Relaxed structures from a DFT study of these cases:
- a 2-atom Mg cluster on bare cubic TaN(100), distorted
- a single Mg adatom on bare cubic TaN(100), distorted
- a 3-atom Mg cluster on bare cubic TaN(100), distorted
- a 4-atom Mg cluster on bare cubic TaN(100), distorted
- a 5-atom Mg cluster on bare cubic TaN(100), distorted
- a 6-atom Mg cluster on bare cubic TaN(100), distorted

They can include metastable forms and reference structures, such as a clean host or a free molecule. Learned potentials proposed many of the starting structures, and made any amorphous part.

A slab (Mg3N48Ta48, net moment 0.1 μB), relaxed in r2SCAN+rVV10 with the first 32 atoms held:
99
Lattice="12.4087 0 0 0 12.4087 0 0 0 23.4" pbc="T T F"
N 0 0 2
N 3.102 0 2
N 6.204 0 2
N 9.307 0 2
Ta 1.551 1.551 2
Ta 4.653 1.551 2
Ta 7.755 1.551 2
Ta 10.858 1.551 2
N 0 3.102 2
N 3.102 3.102 2
N 6.204 3.102 2
N 9.307 3.102 2
Ta 1.551 4.653 2
Ta 4.653 4.653 2
Ta 7.755 4.653 2
Ta 10.858 4.653 2
N 0 6.204 2
N 3.102 6.204 2
N 6.204 6.204 2
N 9.307 6.204 2
Ta 1.551 7.755 2
Ta 4.653 7.755 2
Ta 7.755 7.755 2
Ta 10.858 7.755 2
N 0 9.306 2
N 3.102 9.306 2
N 6.204 9.306 2
N 9.307 9.306 2
Ta 1.551 10.858 2
Ta 4.653 10.858 2
Ta 7.755 10.858 2
Ta 10.858 10.858 2
Ta 2.936 0.007 4.118
Ta 9.109 0.01 4.134
N 4.643 1.39 4.133
N 10.826 1.373 4.145
N 7.775 1.75 4.116
Ta 3.262 3.117 4.124
Ta 9.504 3.114 4.135
N 1.556 4.495 4.12
N 7.775 4.473 4.147
N 4.649 4.839 4.133
N 10.841 4.852 4.109
Ta 2.947 6.214 4.125
Ta 9.113 6.215 4.131
N 4.652 7.595 4.122
N 10.837 7.575 4.141
N 1.56 7.936 4.132
N 7.772 7.959 4.115
Ta 3.261 9.31 4.124
Ta 9.505 9.314 4.134
N 1.56 10.694 4.138
N 7.779 10.681 4.149
N 4.638 11.042 4.148
N 10.829 11.054 4.111
Ta 6.311 0.006 4.249
N 1.568 1.736 4.157
Ta 12.292 3.102 4.225
Ta 6.328 6.211 4.238
Ta 12.29 9.314 4.224
Ta 0.113 0.013 4.263
Ta 6.08 3.107 4.262
Ta 0.118 6.218 4.259
Ta 6.08 9.33 4.262
Ta 7.683 1.518 6.211
Ta 10.944 1.501 6.232
Ta 7.698 4.646 6.224
Ta 10.92 4.654 6.2
Ta 7.689 7.739 6.203
Ta 10.912 7.74 6.221
Ta 7.693 10.868 6.231
Ta 10.953 10.892 6.21
N 3.11 0.009 6.298
Ta 1.439 1.445 6.313
Ta 4.752 1.63 6.297
N 3.066 3.134 6.251
Ta 4.802 4.543 6.298
Ta 1.409 4.766 6.293
N 3.13 6.212 6.263
Ta 1.397 7.655 6.3
Ta 4.793 7.866 6.29
N 3.064 9.29 6.25
Ta 4.765 10.776 6.308
Ta 1.454 10.975 6.302
N 9.342 3.087 6.39
N 9.271 6.202 6.427
N 9.341 9.321 6.389
N 9.285 12.406 6.431
N 0 3.101 6.549
N 0 9.308 6.547
N 6.197 6.2 6.58
N 6.172 12.405 6.632
N 6.331 3.078 6.679
N 12.277 6.201 6.72
N 6.333 9.315 6.681
N 12.353 12.404 6.81
Mg 3.026 3.12 8.408
Mg 3.145 6.209 8.419
Mg 3.026 9.298 8.409

A slab (Mg3N48Ta48), relaxed in RPBE with the first 32 atoms held:
99
Lattice="12.4087 0 0 0 12.4087 0 0 0 23.4" pbc="T T F"
N 0 0 2
N 3.102 0 2
N 6.204 0 2
N 9.307 0 2
Ta 1.551 1.551 2
Ta 4.653 1.551 2
Ta 7.755 1.551 2
Ta 10.858 1.551 2
N 0 3.102 2
N 3.102 3.102 2
N 6.204 3.102 2
N 9.307 3.102 2
Ta 1.551 4.653 2
Ta 4.653 4.653 2
Ta 7.755 4.653 2
Ta 10.858 4.653 2
N 0 6.204 2
N 3.102 6.204 2
N 6.204 6.204 2
N 9.307 6.204 2
Ta 1.551 7.755 2
Ta 4.653 7.755 2
Ta 7.755 7.755 2
Ta 10.858 7.755 2
N 0 9.306 2
N 3.102 9.306 2
N 6.204 9.306 2
N 9.307 9.306 2
Ta 1.551 10.858 2
Ta 4.653 10.858 2
Ta 7.755 10.858 2
Ta 10.858 10.858 2
Ta 2.966 -0.001 4.178
Ta 9.148 -0.001 4.188
N 4.65 1.395 4.175
N 10.842 1.385 4.165
N 1.567 1.706 4.188
N 7.767 1.717 4.173
Ta 3.244 3.108 4.171
Ta 9.473 3.102 4.182
N 1.557 4.498 4.169
N 7.765 4.482 4.173
N 4.656 4.812 4.161
N 10.852 4.816 4.164
Ta 2.965 6.204 4.181
Ta 9.153 6.204 4.183
N 4.657 7.595 4.161
N 10.852 7.591 4.164
N 1.557 7.91 4.168
N 7.765 7.926 4.173
Ta 3.244 9.299 4.171
Ta 9.473 9.306 4.182
N 1.567 10.701 4.188
N 7.767 10.69 4.173
N 4.65 11.012 4.175
N 10.842 11.023 4.165
Ta 0.103 -0.001 4.296
Ta 6.303 -0.001 4.301
Ta 6.092 3.094 4.303
Ta 12.308 3.095 4.267
Ta 0.107 6.204 4.295
Ta 6.315 6.204 4.29
Ta 6.092 9.314 4.303
Ta 12.308 9.312 4.267
Ta 7.698 1.53 6.314
Ta 10.935 1.497 6.312
N 3.069 3.123 6.341
Ta 7.708 4.652 6.304
Ta 10.91 4.687 6.3
Ta 10.91 7.721 6.3
Ta 7.708 7.756 6.304
N 3.069 9.284 6.341
Ta 7.698 10.878 6.314
Ta 10.935 10.911 6.311
N 3.117 -0.001 6.419
Ta 1.453 1.454 6.392
Ta 4.742 1.601 6.385
Ta 4.785 4.578 6.369
Ta 1.415 4.743 6.381
N 3.132 6.204 6.367
Ta 1.415 7.664 6.381
Ta 4.785 7.83 6.369
Ta 4.742 10.806 6.385
Ta 1.453 10.953 6.392
N 9.338 3.091 6.485
N 9.338 9.317 6.485
N 9.287 -0.001 6.563
N 12.394 3.099 6.644
N 9.279 6.204 6.557
N 12.394 9.308 6.644
N 6.218 6.204 6.706
N 6.188 -0.001 6.77
N 6.304 3.088 6.776
N 6.304 9.319 6.776
N 12.365 -0.001 6.945
N 12.312 6.204 6.871
Mg 3.049 3.108 8.579
Mg 3.149 6.204 8.608
Mg 3.049 9.299 8.579

A slab (Mg3N48Ta48, net moment 0.5 μB), relaxed in r2SCAN+rVV10 with the first 32 atoms held:
99
Lattice="12.4087 0 0 0 12.4087 0 0 0 23.4" pbc="T T F"
N 0 0 2
N 3.102 0 2
N 6.204 0 2
N 9.307 0 2
Ta 1.551 1.551 2
Ta 4.653 1.551 2
Ta 7.755 1.551 2
Ta 10.858 1.551 2
N 0 3.102 2
N 3.102 3.102 2
N 6.204 3.102 2
N 9.307 3.102 2
Ta 1.551 4.653 2
Ta 4.653 4.653 2
Ta 7.755 4.653 2
Ta 10.858 4.653 2
N 0 6.204 2
N 3.102 6.204 2
N 6.204 6.204 2
N 9.307 6.204 2
Ta 1.551 7.755 2
Ta 4.653 7.755 2
Ta 7.755 7.755 2
Ta 10.858 7.755 2
N 0 9.306 2
N 3.102 9.306 2
N 6.204 9.306 2
N 9.307 9.306 2
Ta 1.551 10.858 2
Ta 4.653 10.858 2
Ta 7.755 10.858 2
Ta 10.858 10.858 2
Ta 2.904 0.007 4.131
Ta 9.152 0.005 4.119
N 4.62 1.381 4.137
N 1.572 1.749 4.114
N 7.754 1.74 4.141
Ta 3.294 3.126 4.144
Ta 9.46 3.113 4.128
N 1.577 4.483 4.119
N 7.758 4.489 4.14
N 10.857 4.825 4.116
N 4.634 4.862 4.101
Ta 2.899 6.225 4.142
Ta 9.155 6.208 4.129
N 4.639 7.572 4.136
N 10.856 7.596 4.096
N 7.762 7.929 4.129
N 1.558 7.96 4.107
Ta 3.286 9.302 4.148
Ta 9.452 9.306 4.123
N 1.569 10.673 4.14
N 7.755 10.701 4.121
N 4.62 11.049 4.111
N 10.845 11.038 4.143
N 10.858 1.391 4.164
Ta 6.069 3.126 4.218
Ta 0.142 6.213 4.209
Ta 6.072 9.306 4.224
Ta 0.125 12.402 4.241
Ta 6.309 0.011 4.256
Ta 12.296 3.124 4.275
Ta 6.334 6.212 4.273
Ta 12.283 9.316 4.283
Ta 4.738 1.498 6.235
Ta 7.642 1.472 6.233
Ta 1.47 1.557 6.211
Ta 10.931 1.613 6.24
Ta 4.71 4.633 6.199
Ta 4.718 7.754 6.215
Ta 1.512 10.902 6.223
Ta 4.749 10.895 6.212
N 9.305 0.037 6.344
Ta 10.937 4.504 6.301
Ta 1.476 4.605 6.28
Ta 7.63 4.742 6.292
N 9.34 6.21 6.26
Ta 7.617 7.631 6.321
Ta 1.512 7.746 6.287
Ta 10.973 7.945 6.304
N 9.242 9.322 6.252
Ta 10.963 10.79 6.318
Ta 7.654 10.983 6.296
N 3.088 0.016 6.436
N 3.125 3.089 6.407
N 9.283 3.076 6.353
N 3.087 6.194 6.356
N 12.344 6.202 6.383
N 3.145 9.321 6.41
N 6.219 9.315 6.544
N 12.383 0.004 6.623
N 6.219 3.096 6.599
N 0.146 9.367 6.623
N 0.052 3.048 6.717
N 6.072 6.182 6.687
N 6.159 0.008 6.813
Mg 9.4 6.241 8.419
Mg 9.227 9.335 8.416
Mg 0.001 6.229 8.532

A slab (Mg3N48Ta48), relaxed in RPBE with the first 32 atoms held:
99
Lattice="12.4087 0 0 0 12.4087 0 0 0 23.4" pbc="T T F"
N 0 0 2
N 3.102 0 2
N 6.204 0 2
N 9.307 0 2
Ta 1.551 1.551 2
Ta 4.653 1.551 2
Ta 7.755 1.551 2
Ta 10.858 1.551 2
N 0 3.102 2
N 3.102 3.102 2
N 6.204 3.102 2
N 9.307 3.102 2
Ta 1.551 4.653 2
Ta 4.653 4.653 2
Ta 7.755 4.653 2
Ta 10.858 4.653 2
N 0 6.204 2
N 3.102 6.204 2
N 6.204 6.204 2
N 9.307 6.204 2
Ta 1.551 7.755 2
Ta 4.653 7.755 2
Ta 7.755 7.755 2
Ta 10.858 7.755 2
N 0 9.306 2
N 3.102 9.306 2
N 6.204 9.306 2
N 9.307 9.306 2
Ta 1.551 10.858 2
Ta 4.653 10.858 2
Ta 7.755 10.858 2
Ta 10.858 10.858 2
N 4.62 1.382 4.164
N 10.848 1.396 4.183
N 1.584 1.72 4.164
N 7.765 1.705 4.183
Ta 3.283 3.108 4.19
Ta 9.441 3.112 4.175
N 1.585 4.492 4.165
N 7.76 4.497 4.178
N 4.649 4.831 4.165
N 10.854 4.807 4.176
Ta 2.942 6.216 4.184
Ta 9.177 6.209 4.174
N 4.657 7.583 4.167
N 10.861 7.603 4.152
N 1.547 7.928 4.167
N 7.752 7.907 4.152
Ta 3.262 9.294 4.184
Ta 9.436 9.302 4.174
N 1.555 10.68 4.165
N 7.758 10.704 4.176
N 4.619 11.019 4.165
N 10.853 11.014 4.178
Ta 2.921 12.402 4.19
Ta 9.171 12.398 4.174
Ta 6.097 3.105 4.268
Ta 12.326 3.104 4.276
Ta 0.109 6.201 4.276
Ta 6.325 6.199 4.324
Ta 6.095 9.309 4.276
Ta 12.288 9.311 4.324
Ta 0.107 12.405 4.268
Ta 6.287 12.406 4.276
Ta 4.745 1.503 6.319
Ta 7.653 1.472 6.322
Ta 1.459 1.599 6.319
Ta 10.96 1.629 6.322
Ta 1.462 4.592 6.31
Ta 4.711 4.649 6.303
N 9.354 6.201 6.348
Ta 4.703 7.741 6.298
Ta 1.501 7.769 6.298
N 9.259 9.31 6.348
Ta 1.493 10.861 6.303
Ta 4.742 10.918 6.31
N 9.318 0.023 6.433
N 9.295 3.078 6.433
Ta 10.969 4.539 6.382
Ta 7.662 4.716 6.384
Ta 7.64 7.662 6.394
Ta 10.973 7.849 6.394
Ta 10.951 10.795 6.384
Ta 7.644 10.971 6.382
N 3.073 0.014 6.508
N 3.131 3.088 6.508
N 3.064 6.19 6.507
N 3.14 9.32 6.507
N 0.006 6.2 6.647
N 6.199 9.311 6.647
N 12.395 0.002 6.718
N 6.218 3.099 6.718
N 6.111 6.19 6.799
N 0.094 9.321 6.799
N 6.167 0.015 6.971
N 0.037 3.087 6.971
Mg 9.372 6.201 8.608
Mg 9.241 9.31 8.608
Mg 9.309 7.755 11.376

A slab (Mg4N48Ta48), relaxed in PBEsol with the first 32 atoms held:
100
Lattice="12.4087 0 0 0 12.4087 0 0 0 23.4" pbc="T T F"
N 0 0 2
N 3.102 0 2
N 6.204 0 2
N 9.307 0 2
Ta 1.551 1.551 2
Ta 4.653 1.551 2
Ta 7.755 1.551 2
Ta 10.858 1.551 2
N 0 3.102 2
N 3.102 3.102 2
N 6.204 3.102 2
N 9.307 3.102 2
Ta 1.551 4.653 2
Ta 4.653 4.653 2
Ta 7.755 4.653 2
Ta 10.858 4.653 2
N 0 6.204 2
N 3.102 6.204 2
N 6.204 6.204 2
N 9.307 6.204 2
Ta 1.551 7.755 2
Ta 4.653 7.755 2
Ta 7.755 7.755 2
Ta 10.858 7.755 2
N 0 9.306 2
N 3.102 9.306 2
N 6.204 9.306 2
N 9.307 9.306 2
Ta 1.551 10.858 2
Ta 4.653 10.858 2
Ta 7.755 10.858 2
Ta 10.858 10.858 2
Ta 9.153 -0.001 4.15
N 4.658 1.372 4.084
N 10.851 1.381 4.104
N 1.551 1.714 4.113
N 7.753 1.723 4.076
Ta 9.454 3.097 4.149
N 1.556 4.471 4.115
N 7.753 4.482 4.101
N 4.634 4.82 4.111
N 10.859 4.817 4.121
N 4.643 7.583 4.118
N 10.854 7.577 4.119
N 1.562 7.922 4.11
N 7.759 7.916 4.108
N 1.561 10.686 4.117
N 7.768 10.671 4.093
N 4.653 11.023 4.108
N 10.845 11.019 4.117
Ta 0.113 0.001 4.201
Ta 2.966 0.001 4.165
Ta 3.258 3.09 4.176
Ta 6.062 3.099 4.181
Ta 12.269 3.095 4.216
Ta 0.125 6.187 4.192
Ta 2.951 6.191 4.158
Ta 6.328 6.183 4.216
Ta 9.157 6.186 4.153
Ta 3.262 9.312 4.156
Ta 6.079 9.324 4.212
Ta 9.455 9.313 4.151
Ta 12.283 9.31 4.2
Ta 6.351 12.397 4.186
Ta 7.718 1.43 6.242
Ta 1.506 1.555 6.196
Ta 1.519 4.661 6.203
Ta 7.7 7.726 6.19
Ta 1.498 7.761 6.204
Ta 4.685 7.751 6.201
Ta 10.93 7.783 6.202
Ta 1.5 10.841 6.202
Ta 4.606 1.627 6.274
Ta 10.958 1.625 6.285
N 6.244 3.106 6.344
N 9.281 3.112 6.285
Ta 10.949 4.616 6.263
Ta 4.661 4.661 6.258
Ta 7.703 4.769 6.273
Ta 4.656 10.773 6.262
Ta 10.938 10.759 6.261
Ta 7.691 10.883 6.289
N 9.374 12.378 6.287
N 9.329 6.233 6.398
N 9.31 9.272 6.392
N 3.063 12.396 6.414
N 6.087 12.398 6.352
N 3.065 3.131 6.46
N 3.08 6.215 6.474
N 3.093 9.282 6.484
N 6.211 9.272 6.532
N 0.01 12.398 6.508
N 0.073 3.12 6.587
N 6.159 6.24 6.563
N 12.407 6.205 6.581
N 0.037 9.283 6.64
Mg 9.268 3.096 8.441
Mg 9.332 12.388 8.441
Mg 6.152 0 8.509
Mg 6.223 3.09 8.501

A slab (Mg4N48Ta48, net moment 0.9 μB), relaxed in r2SCAN+rVV10 with the first 32 atoms held:
100
Lattice="12.4087 0 0 0 12.4087 0 0 0 23.4" pbc="T T F"
N 0 0 2
N 3.102 0 2
N 6.204 0 2
N 9.307 0 2
Ta 1.551 1.551 2
Ta 4.653 1.551 2
Ta 7.755 1.551 2
Ta 10.858 1.551 2
N 0 3.102 2
N 3.102 3.102 2
N 6.204 3.102 2
N 9.307 3.102 2
Ta 1.551 4.653 2
Ta 4.653 4.653 2
Ta 7.755 4.653 2
Ta 10.858 4.653 2
N 0 6.204 2
N 3.102 6.204 2
N 6.204 6.204 2
N 9.307 6.204 2
Ta 1.551 7.755 2
Ta 4.653 7.755 2
Ta 7.755 7.755 2
Ta 10.858 7.755 2
N 0 9.306 2
N 3.102 9.306 2
N 6.204 9.306 2
N 9.307 9.306 2
Ta 1.551 10.858 2
Ta 4.653 10.858 2
Ta 7.755 10.858 2
Ta 10.858 10.858 2
Ta 9.152 0.008 4.134
N 4.67 1.352 4.061
N 10.861 1.381 4.114
N 1.547 1.735 4.129
N 7.743 1.722 4.091
Ta 9.453 3.092 4.135
N 1.562 4.454 4.115
N 7.751 4.481 4.115
N 4.607 4.827 4.115
N 10.851 4.821 4.131
Ta 2.905 6.191 4.146
Ta 9.146 6.193 4.128
N 4.626 7.569 4.138
N 1.578 7.941 4.11
N 7.749 7.921 4.121
Ta 3.303 9.315 4.141
Ta 9.471 9.303 4.119
N 1.59 10.68 4.135
N 7.788 10.663 4.111
N 4.637 11.047 4.102
N 10.846 11.022 4.121
Ta 0.131 0 4.221
Ta 2.933 0.016 4.158
Ta 3.283 3.08 4.17
Ta 6.049 3.102 4.207
Ta 0.127 6.188 4.211
N 10.856 7.572 4.167
Ta 6.072 9.327 4.246
Ta 6.37 12.383 4.237
Ta 12.268 3.1 4.271
Ta 6.304 6.18 4.269
Ta 12.3 9.307 4.251
Ta 1.462 1.561 6.212
Ta 1.496 4.658 6.21
Ta 4.721 7.74 6.222
Ta 7.69 7.681 6.211
Ta 1.47 7.788 6.218
Ta 10.97 7.813 6.245
Ta 1.459 10.818 6.222
Ta 7.7 1.394 6.279
Ta 4.596 1.657 6.275
Ta 10.971 1.657 6.317
N 9.264 3.11 6.272
Ta 10.967 4.568 6.301
Ta 4.724 4.721 6.29
Ta 7.659 4.777 6.306
N 9.308 9.263 6.341
Ta 10.956 10.719 6.288
Ta 4.709 10.77 6.284
Ta 7.644 10.922 6.337
N 9.381 12.375 6.266
N 6.029 0.025 6.402
N 6.249 3.096 6.384
N 3.074 3.15 6.426
N 3.072 6.219 6.43
N 9.326 6.22 6.361
N 3.112 9.289 6.448
N 3.044 12.403 6.375
N 12.395 12.397 6.529
N 12.389 6.202 6.606
N 6.245 9.26 6.569
N 0.099 3.124 6.693
N 6.159 6.263 6.715
N 0.05 9.284 6.793
Mg 9.243 3.092 8.437
Mg 9.34 12.374 8.427
Mg 6.203 3.077 8.535
Mg 6.115 0.004 8.551

A slab (Mg4N48Ta48, net moment 1.3 μB), relaxed in RPBE with the first 32 atoms held:
100
Lattice="12.4087 0 0 0 12.4087 0 0 0 23.4" pbc="T T F"
N 0 0 2
N 3.102 0 2
N 6.204 0 2
N 9.307 0 2
Ta 1.551 1.551 2
Ta 4.653 1.551 2
Ta 7.755 1.551 2
Ta 10.858 1.551 2
N 0 3.102 2
N 3.102 3.102 2
N 6.204 3.102 2
N 9.307 3.102 2
Ta 1.551 4.653 2
Ta 4.653 4.653 2
Ta 7.755 4.653 2
Ta 10.858 4.653 2
N 0 6.204 2
N 3.102 6.204 2
N 6.204 6.204 2
N 9.307 6.204 2
Ta 1.551 7.755 2
Ta 4.653 7.755 2
Ta 7.755 7.755 2
Ta 10.858 7.755 2
N 0 9.306 2
N 3.102 9.306 2
N 6.204 9.306 2
N 9.307 9.306 2
Ta 1.551 10.858 2
Ta 4.653 10.858 2
Ta 7.755 10.858 2
Ta 10.858 10.858 2
N 4.666 1.37 4.116
N 7.749 1.712 4.117
N 7.767 10.677 4.14
N 4.652 11.024 4.149
Ta 2.963 0.003 4.2
N 10.851 1.394 4.154
N 1.541 1.709 4.164
Ta 3.256 3.084 4.218
Ta 9.443 3.102 4.185
N 1.554 4.471 4.162
N 7.748 4.493 4.158
N 4.623 4.809 4.163
N 10.857 4.808 4.177
Ta 2.941 6.193 4.197
Ta 9.17 6.189 4.183
N 4.637 7.587 4.178
N 10.855 7.587 4.185
N 1.566 7.917 4.162
N 7.746 7.9 4.167
Ta 3.258 9.311 4.2
Ta 9.443 9.305 4.179
N 1.565 10.695 4.169
N 10.843 11.005 4.17
Ta 9.165 12.406 4.181
Ta 6.067 3.101 4.258
Ta 12.278 3.098 4.313
Ta 0.112 6.189 4.258
Ta 6.298 6.177 4.314
Ta 6.084 9.324 4.302
Ta 12.309 9.307 4.285
Ta 0.103 12.405 4.27
Ta 6.345 12.39 4.283
Ta 7.7 1.434 6.337
Ta 1.485 1.566 6.293
Ta 1.503 4.659 6.301
Ta 4.7 7.741 6.312
Ta 7.686 7.709 6.299
Ta 1.478 7.782 6.319
Ta 10.953 7.801 6.318
Ta 1.475 10.805 6.309
Ta 4.621 1.616 6.371
Ta 10.956 1.632 6.397
N 9.271 3.112 6.368
Ta 10.955 4.605 6.382
Ta 4.696 4.7 6.381
Ta 7.681 4.767 6.393
Ta 10.953 10.742 6.375
Ta 4.66 10.775 6.371
Ta 7.676 10.888 6.406
N 9.367 12.38 6.361
N 3.081 3.134 6.537
N 6.239 3.107 6.488
N 9.33 6.227 6.468
N 9.303 9.27 6.463
N 3.052 12.394 6.48
N 6.074 12.397 6.507
N 3.071 6.214 6.556
N 3.099 9.279 6.593
N 0.007 12.393 6.637
N 12.399 6.206 6.745
N 6.217 9.271 6.699
N 0.078 3.12 6.789
N 6.161 6.252 6.801
N 0.032 9.282 6.918
Mg 9.254 3.095 8.614
Mg 9.327 12.381 8.601
Mg 6.194 3.085 8.715
Mg 6.139 12.401 8.723

A slab (Mg5N48Ta48), relaxed in PBEsol with the first 32 atoms held:
101
Lattice="12.4087 0 0 0 12.4087 0 0 0 23.4" pbc="T T F"
N 0 0 2
N 3.102 0 2
N 6.204 0 2
N 9.307 0 2
Ta 1.551 1.551 2
Ta 4.653 1.551 2
Ta 7.755 1.551 2
Ta 10.858 1.551 2
N 0 3.102 2
N 3.102 3.102 2
N 6.204 3.102 2
N 9.307 3.102 2
Ta 1.551 4.653 2
Ta 4.653 4.653 2
Ta 7.755 4.653 2
Ta 10.858 4.653 2
N 0 6.204 2
N 3.102 6.204 2
N 6.204 6.204 2
N 9.307 6.204 2
Ta 1.551 7.755 2
Ta 4.653 7.755 2
Ta 7.755 7.755 2
Ta 10.858 7.755 2
N 0 9.306 2
N 3.102 9.306 2
N 6.204 9.306 2
N 9.307 9.306 2
Ta 1.551 10.858 2
Ta 4.653 10.858 2
Ta 7.755 10.858 2
Ta 10.858 10.858 2
Ta 0.152 0.011 4.149
Ta 6.358 0.019 4.15
N 4.65 1.389 4.126
N 10.868 1.385 4.114
N 1.555 1.726 4.11
N 7.771 1.722 4.095
Ta 6.058 3.106 4.148
N 1.548 4.492 4.117
N 7.751 4.483 4.08
N 4.666 4.82 4.106
N 10.876 4.833 4.085
Ta 0.153 6.207 4.149
Ta 6.367 6.203 4.144
N 4.664 7.588 4.113
N 10.86 7.59 4.096
N 1.559 7.922 4.117
N 7.749 7.936 4.091
N 1.545 10.691 4.111
N 7.751 10.694 4.114
N 4.665 11.029 4.12
N 10.874 11.02 4.124
Ta 2.986 0.012 4.197
Ta 9.187 0.017 4.216
Ta 3.232 3.121 4.23
Ta 9.45 3.117 4.189
Ta 12.263 3.115 4.161
Ta 2.983 6.195 4.216
Ta 9.173 6.211 4.186
Ta 3.223 9.29 4.21
Ta 6.057 9.294 4.153
Ta 9.431 9.286 4.224
Ta 12.265 9.289 4.159
Ta 1.587 1.529 6.198
Ta 7.833 4.747 6.249
Ta 4.59 10.836 6.206
Ta 1.611 10.858 6.202
Ta 7.804 10.856 6.192
Ta 10.813 10.856 6.205
Ta 7.778 1.429 6.266
Ta 4.554 1.575 6.262
Ta 10.841 1.555 6.259
N 6.224 3.083 6.291
Ta 10.845 4.508 6.283
Ta 4.564 4.577 6.29
Ta 1.639 4.668 6.268
N 6.178 6.221 6.285
N 12.406 6.214 6.287
Ta 1.647 7.763 6.266
Ta 4.593 7.846 6.258
Ta 7.816 7.755 6.277
Ta 10.83 7.887 6.271
N 9.23 3.05 6.361
N 0.041 3.059 6.398
N 9.425 6.226 6.351
N 6.202 9.341 6.41
N 0.021 9.354 6.432
N 0.017 12.398 6.449
N 6.179 12.369 6.404
N 3.145 6.217 6.5
N 3.038 3.074 6.603
N 9.287 9.354 6.585
N 3.11 12.401 6.602
N 9.334 12.374 6.561
N 3.083 9.335 6.651
Mg 6.185 6.215 8.442
Mg 12.394 6.229 8.439
Mg 6.25 3.116 8.451
Mg 9.282 3.07 8.523
Mg 9.359 6.237 8.517

A slab (Mg5N48Ta48), relaxed in PBEsol with the first 32 atoms held:
101
Lattice="12.4087 0 0 0 12.4087 0 0 0 23.4" pbc="T T F"
N 0 0 2
N 3.102 0 2
N 6.204 0 2
N 9.307 0 2
Ta 1.551 1.551 2
Ta 4.653 1.551 2
Ta 7.755 1.551 2
Ta 10.858 1.551 2
N 0 3.102 2
N 3.102 3.102 2
N 6.204 3.102 2
N 9.307 3.102 2
Ta 1.551 4.653 2
Ta 4.653 4.653 2
Ta 7.755 4.653 2
Ta 10.858 4.653 2
N 0 6.204 2
N 3.102 6.204 2
N 6.204 6.204 2
N 9.307 6.204 2
Ta 1.551 7.755 2
Ta 4.653 7.755 2
Ta 7.755 7.755 2
Ta 10.858 7.755 2
N 0 9.306 2
N 3.102 9.306 2
N 6.204 9.306 2
N 9.307 9.306 2
Ta 1.551 10.858 2
Ta 4.653 10.858 2
Ta 7.755 10.858 2
Ta 10.858 10.858 2
N 4.647 1.387 4.11
N 10.847 1.387 4.106
N 1.557 1.73 4.117
N 7.764 1.725 4.118
N 1.554 4.492 4.121
N 7.769 4.488 4.109
N 4.656 4.829 4.098
N 10.852 4.837 4.113
N 4.656 7.593 4.07
N 10.856 7.589 4.112
N 1.558 7.929 4.102
N 7.753 7.937 4.084
N 1.559 10.694 4.116
N 7.761 10.693 4.109
N 4.641 11.043 4.093
N 10.848 11.03 4.117
Ta 3.253 3.12 4.155
Ta 6.079 3.121 4.213
Ta 9.454 3.117 4.159
Ta 12.287 3.12 4.197
Ta 0.138 6.21 4.213
Ta 2.959 6.216 4.152
Ta 6.341 6.216 4.186
Ta 9.15 6.215 4.169
Ta 3.26 9.306 4.154
Ta 6.058 9.315 4.195
Ta 9.446 9.304 4.161
Ta 12.294 9.304 4.203
Ta 0.126 12.406 4.2
Ta 2.951 12.403 4.153
Ta 6.329 12.395 4.212
Ta 9.148 12.406 4.154
Ta 1.486 1.526 6.202
Ta 7.718 1.543 6.203
Ta 4.705 1.57 6.194
Ta 10.911 1.557 6.2
Ta 10.892 4.639 6.203
Ta 10.903 7.762 6.197
Ta 10.908 10.859 6.202
Ta 4.698 4.531 6.262
Ta 1.459 4.68 6.262
Ta 7.749 4.653 6.257
N 3.12 6.191 6.301
Ta 1.448 7.685 6.27
Ta 7.79 7.676 6.262
Ta 4.692 7.854 6.275
N 3.042 9.334 6.308
Ta 4.717 10.836 6.274
Ta 1.472 10.946 6.253
Ta 7.745 10.938 6.255
N 3.098 0.026 6.399
N 3.08 3.069 6.406
N 6.161 6.19 6.36
N 9.343 6.178 6.446
N 6.312 9.316 6.38
N 9.339 9.316 6.414
N 6.195 0.026 6.547
N 9.317 0.02 6.466
N 9.323 3.091 6.467
N 12.404 9.316 6.525
N 12.372 0.02 6.622
N 0.003 3.099 6.59
N 6.246 3.068 6.56
N 12.339 6.186 6.582
Mg 3.135 6.22 8.474
Mg 6.186 6.223 8.537
Mg 3.086 9.327 8.484
Mg 6.246 9.309 8.558
Mg 4.615 7.835 10.621
